Relaxed point defects in Ta4N5 (I4/m)

Each is one defect in a periodic cell, named by the atoms that it adds and removes. Nearby atoms may have rearranged, and its site needn't be the most stable one. Unless it was free, the lattice is the bulk crystal's, which may come from another functional.

One interstitial Mg atom (MgN40Ta32), relaxed in LDA with the lattice free:
73
Lattice="-6.7854 6.7854 0 6.7854 6.7854 0 0 -6.7854 -8.4939" pbc="T T T"
Ta 1.467 -2.675 -6.376
N -0.613 -2.076 -6.38
N 2.087 -0.632 -6.368
N -2.082 0.623 -6.368
N 4.717 0.611 -6.38
Ta -4.112 1.46 -6.376
N -6.155 2.08 -6.368
N 0.618 2.067 -6.38
Ta -1.462 2.666 -6.376
N -3.39 3.388 -6.382
N 3.395 3.388 -6.396
N -0.625 4.696 -6.368
Ta -2.668 5.317 -6.376
N 2.074 6.166 -6.38
Ta -2.657 -1.435 -6.33
Ta 2.662 1.426 -6.33
Ta 5.357 2.655 -6.33
Ta 1.433 4.122 -6.33
Ta -0.706 -1.933 -4.268
N 0.002 -0.004 -4.252
N -4.014 1.321 -4.267
Ta 0.711 1.925 -4.268
N -1.323 2.765 -4.267
N -5.458 4.012 -4.267
N -2.767 5.456 -4.267
Ta 1.931 6.073 -4.268
N 0.002 6.781 -4.252
Ta -1.927 7.489 -4.268
Ta 1.931 -0.713 -4.236
Ta -1.927 0.704 -4.236
N 2.772 1.321 -4.237
N 5.462 2.765 -4.237
N 1.328 4.012 -4.237
Ta -0.706 4.852 -4.236
N 4.018 5.456 -4.237
Ta 0.711 8.71 -4.236
Ta -1.428 2.655 -2.174
Ta -5.353 4.122 -2.174
Ta -2.657 5.351 -2.174
Ta 2.662 8.211 -2.174
N -2.069 0.611 -2.124
Ta 2.673 1.46 -2.128
N 0.63 2.08 -2.135
N -3.39 3.388 -2.107
N 3.395 3.388 -2.122
Ta 1.467 4.11 -2.128
N -0.613 4.71 -2.124
N 6.16 4.696 -2.135
Ta 4.117 5.317 -2.128
N -4.712 6.166 -2.124
N 2.087 6.153 -2.135
N -2.082 7.409 -2.135
N 0.618 8.852 -2.124
Ta -1.462 9.452 -2.128
Ta 0.708 1.957 -0.005
N -1.363 2.778 -0.005
Mg -3.39 3.388 -0.005
N 1.324 4.029 -0.005
Ta -0.677 4.879 -0.005
N -2.78 5.415 -0.005
N 4.036 5.459 -0.005
Ta -4.881 6.102 -0.005
Ta 1.964 6.075 -0.005
N -6.783 6.781 -0.005
N 0.002 6.781 -0.005
Ta -1.959 7.487 -0.005
Ta 4.886 7.46 -0.005
N -4.031 8.103 -0.005
N 2.785 8.147 -0.005
Ta 0.681 8.683 -0.005
N -1.319 9.533 -0.005
N 1.368 10.784 -0.005
Ta -0.704 11.605 -0.005
